Relaxed structures: CdSiPBi

A uniaxial stress strained CdSiPBi along [010]. Positive strain is tensile. Indices refer to the conventional cell of the ordered crystal (I212121). The atoms and the rest of the lattice relaxed, so that the only stress is the imposed one.

CdSiPBi (I212121), relaxed in AM05 (VASP):
{"group": "I2_12_12_1", "cell": {"a": 5.82, "b": 6.221, "c": 11.657}, "sites": [["Bi", "4a", 0.244, 0, 0.25], ["Cd", "4c", 0, 0.25, 0.5909], ["P", "4b", 0.25, 0.4453, 0], ["Si", "4c", 0, 0.25, 0.1116]]}

CdSiPBi (I212121), relaxed in BEEF-vdW (VASP):
{"group": "I2_12_12_1", "cell": {"a": 5.934, "b": 6.399, "c": 11.774}, "sites": [["Bi", "4a", 0.2386, 0, 0.25], ["Cd", "4c", 0, 0.25, 0.5916], ["P", "4b", 0.25, 0.4398, 0], ["Si", "4c", 0, 0.25, 0.1098]]}

CdSiPBi (I212121), relaxed in r2SCAN+D4 (our DFT code):
{"group": "I2_12_12_1", "cell": {"a": 5.844, "b": 6.234, "c": 11.579}, "sites": [["Bi", "4a", 0.2417, 0, 0.25], ["Cd", "4c", 0, 0.25, 0.5916], ["P", "4b", 0.25, 0.4439, 0], ["Si", "4c", 0, 0.25, 0.1112]]}

CdSiPBi (I212121), relaxed in HSE06 (our DFT code):
{"group": "I2_12_12_1", "cell": {"a": 5.888, "b": 6.242, "c": 11.589}, "sites": [["Bi", "4a", 0.2372, 0, 0.25], ["Cd", "4c", 0, 0.25, 0.5944], ["P", "4b", 0.25, 0.4443, 0], ["Si", "4c", 0, 0.25, 0.1107]]}

CdSiPBi (I212121), relaxed in CAM-B3LYP (our DFT code):
{"group": "I2_12_12_1", "cell": {"a": 5.925, "b": 6.206, "c": 11.64}, "sites": [["Bi", "4a", 0.2329, 0, 0.25], ["Cd", "4c", 0, 0.25, 0.5999], ["P", "4b", 0.25, 0.4473, 0], ["Si", "4c", 0, 0.25, 0.1101]]}

CdSiPBi (I212121), relaxed in LDA (SIESTA):
{"group": "I2_12_12_1", "cell": {"a": 5.73, "b": 6.174, "c": 11.645}, "sites": [["Bi", "4a", 0.2478, 0, 0.75], ["Cd", "4c", 0, 0.25, 0.5874], ["P", "4b", 0.25, 0.4469, 0], ["Si", "4c", 0, 0.25, 0.1136]]}

CdSiPBi (I212121), -1.2% uniaxial strain along [010], relaxed in r2SCAN (our DFT code):
{"group": "I2_12_12_1", "cell": {"a": 5.895, "b": 6.18, "c": 11.684}, "sites": [["Bi", "4a", 0.2398, 0, 0.25], ["Cd", "4c", 0, 0.25, 0.5931], ["P", "4b", 0.25, 0.4447, 0], ["Si", "4c", 0, 0.25, 0.1107]]}

CdSiPBi (I212121), -1.2% uniaxial strain along [010], relaxed in PBEsol (our DFT code):
{"group": "I2_12_12_1", "cell": {"a": 5.809, "b": 6.135, "c": 11.714}, "sites": [["Bi", "4a", 0.2463, 0, 0.25], ["Cd", "4c", 0, 0.25, 0.5901], ["P", "4b", 0.25, 0.4463, 0], ["Si", "4c", 0, 0.25, 0.1121]]}

CdSiPBi (I212121), -1.2% uniaxial strain along [010], relaxed in AM05 (VASP):
{"group": "I2_12_12_1", "cell": {"a": 5.842, "b": 6.147, "c": 11.72}, "sites": [["Bi", "4a", 0.2434, 0, 0.25], ["Cd", "4c", 0, 0.25, 0.5916], ["P", "4b", 0.25, 0.4461, 0], ["Si", "4c", 0, 0.25, 0.1114]]}

CdSiPBi (I212121), -1.2% uniaxial strain along [010], relaxed in r2SCAN+D4 (our DFT code):
{"group": "I2_12_12_1", "cell": {"a": 5.866, "b": 6.159, "c": 11.644}, "sites": [["Bi", "4a", 0.2411, 0, 0.25], ["Cd", "4c", 0, 0.25, 0.5922], ["P", "4b", 0.25, 0.4446, 0], ["Si", "4c", 0, 0.25, 0.111]]}

CdSiPBi (I212121), -1.2% uniaxial strain along [010], relaxed in HSE06 (our DFT code):
{"group": "I2_12_12_1", "cell": {"a": 5.907, "b": 6.167, "c": 11.653}, "sites": [["Bi", "4a", 0.2369, 0, 0.25], ["Cd", "4c", 0, 0.25, 0.5948], ["P", "4b", 0.25, 0.445, 0], ["Si", "4c", 0, 0.25, 0.1106]]}

CdSiPBi (I212121), -1.2% uniaxial strain along [010], relaxed in CAM-B3LYP (our DFT code):
{"group": "I2_12_12_1", "cell": {"a": 5.943, "b": 6.131, "c": 11.7}, "sites": [["Bi", "4a", 0.2328, 0, 0.25], ["Cd", "4c", 0, 0.25, 0.6001], ["P", "4b", 0.25, 0.4482, 0], ["Si", "4c", 0, 0.25, 0.11]]}

CdSiPBi (I212121), +1.2% uniaxial strain along [010], relaxed in r2SCAN (our DFT code):
{"group": "I2_12_12_1", "cell": {"a": 5.854, "b": 6.33, "c": 11.561}, "sites": [["Bi", "4a", 0.2406, 0, 0.25], ["Cd", "4c", 0, 0.25, 0.5921], ["P", "4b", 0.25, 0.4432, 0], ["Si", "4c", 0, 0.25, 0.111]]}

CdSiPBi (I212121), +1.2% uniaxial strain along [010], relaxed in PBEsol (our DFT code):
{"group": "I2_12_12_1", "cell": {"a": 5.757, "b": 6.284, "c": 11.591}, "sites": [["Bi", "4a", 0.248, 0, 0.25], ["Cd", "4c", 0, 0.25, 0.5885], ["P", "4b", 0.25, 0.4448, 0], ["Si", "4c", 0, 0.25, 0.1126]]}

CdSiPBi (I212121), +1.2% uniaxial strain along [010], relaxed in AM05 (VASP):
{"group": "I2_12_12_1", "cell": {"a": 5.797, "b": 6.296, "c": 11.594}, "sites": [["Bi", "4a", 0.2447, 0, 0.25], ["Cd", "4c", 0, 0.25, 0.5901], ["P", "4b", 0.25, 0.4445, 0], ["Si", "4c", 0, 0.25, 0.1119]]}

CdSiPBi (I212121), +1.2% uniaxial strain along [010], relaxed in r2SCAN+D4 (our DFT code):
{"group": "I2_12_12_1", "cell": {"a": 5.824, "b": 6.308, "c": 11.516}, "sites": [["Bi", "4a", 0.2421, 0, 0.25], ["Cd", "4c", 0, 0.25, 0.591], ["P", "4b", 0.25, 0.4431, 0], ["Si", "4c", 0, 0.25, 0.1114]]}

CdSiPBi (I212121), +1.2% uniaxial strain along [010], relaxed in HSE06 (our DFT code):
{"group": "I2_12_12_1", "cell": {"a": 5.871, "b": 6.317, "c": 11.522}, "sites": [["Bi", "4a", 0.2374, 0, 0.25], ["Cd", "4c", 0, 0.25, 0.594], ["P", "4b", 0.25, 0.4435, 0], ["Si", "4c", 0, 0.25, 0.1109]]}

CdSiPBi (I212121), +1.2% uniaxial strain along [010], relaxed in CAM-B3LYP (our DFT code):
{"group": "I2_12_12_1", "cell": {"a": 5.907, "b": 6.28, "c": 11.585}, "sites": [["Bi", "4a", 0.233, 0, 0.25], ["Cd", "4c", 0, 0.25, 0.5998], ["P", "4b", 0.25, 0.4465, 0], ["Si", "4c", 0, 0.25, 0.1102]]}

CdSiPBi (I212121), +2.4% uniaxial strain along [010], relaxed in r2SCAN (our DFT code):
{"group": "I2_12_12_1", "cell": {"a": 5.836, "b": 6.405, "c": 11.497}, "sites": [["Bi", "4a", 0.241, 0, 0.25], ["Cd", "4c", 0, 0.25, 0.5916], ["P", "4b", 0.25, 0.4423, 0], ["Si", "4c", 0, 0.25, 0.1111]]}

CdSiPBi (I212121), +2.4% uniaxial strain along [010], relaxed in PBEsol (our DFT code):
{"group": "I2_12_12_1", "cell": {"a": 5.733, "b": 6.359, "c": 11.53}, "sites": [["Bi", "4a", 0.2489, 0, 0.25], ["Cd", "4c", 0, 0.25, 0.5876], ["P", "4b", 0.25, 0.444, 0], ["Si", "4c", 0, 0.25, 0.1129]]}

CdSiPBi (I212121), +2.4% uniaxial strain along [010], relaxed in AM05 (VASP):
{"group": "I2_12_12_1", "cell": {"a": 5.776, "b": 6.371, "c": 11.53}, "sites": [["Bi", "4a", 0.2453, 0, 0.25], ["Cd", "4c", 0, 0.25, 0.5894], ["P", "4b", 0.25, 0.4437, 0], ["Si", "4c", 0, 0.25, 0.112]]}

CdSiPBi (I212121), +2.4% uniaxial strain along [010], relaxed in BEEF-vdW (VASP):
{"group": "I2_12_12_1", "cell": {"a": 5.901, "b": 6.552, "c": 11.631}, "sites": [["Bi", "4a", 0.2393, 0, 0.25], ["Cd", "4c", 0, 0.25, 0.5904], ["P", "4b", 0.25, 0.4379, 0], ["Si", "4c", 0, 0.25, 0.11]]}

CdSiPBi (I212121), +2.4% uniaxial strain along [010], relaxed in r2SCAN+D4 (our DFT code):
{"group": "I2_12_12_1", "cell": {"a": 5.804, "b": 6.383, "c": 11.456}, "sites": [["Bi", "4a", 0.2426, 0, 0.25], ["Cd", "4c", 0, 0.25, 0.5904], ["P", "4b", 0.25, 0.4423, 0], ["Si", "4c", 0, 0.25, 0.1115]]}

CdSiPBi (I212121), +2.4% uniaxial strain along [010], relaxed in HSE06 (our DFT code):
{"group": "I2_12_12_1", "cell": {"a": 5.864, "b": 6.392, "c": 11.433}, "sites": [["Bi", "4a", 0.2373, 0, 0.25], ["Cd", "4c", 0, 0.25, 0.5938], ["P", "4b", 0.25, 0.4425, 0], ["Si", "4c", 0, 0.25, 0.111]]}

CdSiPBi (I212121), +2.4% uniaxial strain along [010], relaxed in CAM-B3LYP (our DFT code):
{"group": "I2_12_12_1", "cell": {"a": 5.893, "b": 6.355, "c": 11.525}, "sites": [["Bi", "4a", 0.2329, 0, 0.25], ["Cd", "4c", 0, 0.25, 0.5998], ["P", "4b", 0.25, 0.4456, 0], ["Si", "4c", 0, 0.25, 0.1102]]}

CdSiPBi (I212121), +2.4% uniaxial strain along [010], relaxed in LDA (SIESTA):
{"group": "I2_12_12_1", "cell": {"a": 5.674, "b": 6.323, "c": 11.53}, "sites": [["Bi", "4a", 0.2457, 0, 0.75], ["Cd", "4c", 0, 0.25, 0.5856], ["P", "4b", 0.25, 0.4454, 0], ["Si", "4c", 0, 0.25, 0.1142]]}

CdSiPBi (I212121), +2.4% uniaxial strain along [010], other dimensions held, relaxed in r2SCAN (our DFT code):
{"group": "I2_12_12_1", "cell": {"a": 5.875, "b": 6.405, "c": 11.62}, "sites": [["Bi", "4a", 0.2392, 0, 0.25], ["Cd", "4c", 0, 0.25, 0.5932], ["P", "4b", 0.25, 0.4428, 0], ["Si", "4c", 0, 0.25, 0.1105]]}

CdSiPBi (I212121), +2.4% uniaxial strain along [010], other dimensions held, relaxed in PBEsol (our DFT code):
{"group": "I2_12_12_1", "cell": {"a": 5.783, "b": 6.359, "c": 11.652}, "sites": [["Bi", "4a", 0.2462, 0, 0.25], ["Cd", "4c", 0, 0.25, 0.5898], ["P", "4b", 0.25, 0.4448, 0], ["Si", "4c", 0, 0.25, 0.112]]}

CdSiPBi (I212121), +2.4% uniaxial strain along [010], other dimensions held, relaxed in AM05 (VASP):
{"group": "I2_12_12_1", "cell": {"a": 5.819, "b": 6.371, "c": 11.657}, "sites": [["Bi", "4a", 0.2431, 0, 0.25], ["Cd", "4c", 0, 0.25, 0.5914], ["P", "4b", 0.25, 0.4443, 0], ["Si", "4c", 0, 0.25, 0.1113]]}

CdSiPBi (I212121), +2.4% uniaxial strain along [010], other dimensions held, relaxed in r2SCAN+D4 (our DFT code):
{"group": "I2_12_12_1", "cell": {"a": 5.844, "b": 6.383, "c": 11.58}, "sites": [["Bi", "4a", 0.2408, 0, 0.25], ["Cd", "4c", 0, 0.25, 0.5921], ["P", "4b", 0.25, 0.4428, 0], ["Si", "4c", 0, 0.25, 0.1109]]}

CdSiPBi (I212121), +2.4% uniaxial strain along [010], other dimensions held, relaxed in HSE06 (our DFT code):
{"group": "I2_12_12_1", "cell": {"a": 5.888, "b": 6.392, "c": 11.588}, "sites": [["Bi", "4a", 0.236, 0, 0.25], ["Cd", "4c", 0, 0.25, 0.5955], ["P", "4b", 0.25, 0.4427, 0], ["Si", "4c", 0, 0.25, 0.1107]]}

CdSiPBi (I212121), +2.4% uniaxial strain along [010], other dimensions held, relaxed in CAM-B3LYP (our DFT code):
{"group": "I2_12_12_1", "cell": {"a": 5.925, "b": 6.355, "c": 11.641}, "sites": [["Bi", "4a", 0.232, 0, 0.25], ["Cd", "4c", 0, 0.25, 0.6009], ["P", "4b", 0.25, 0.4457, 0], ["Si", "4c", 0, 0.25, 0.11]]}
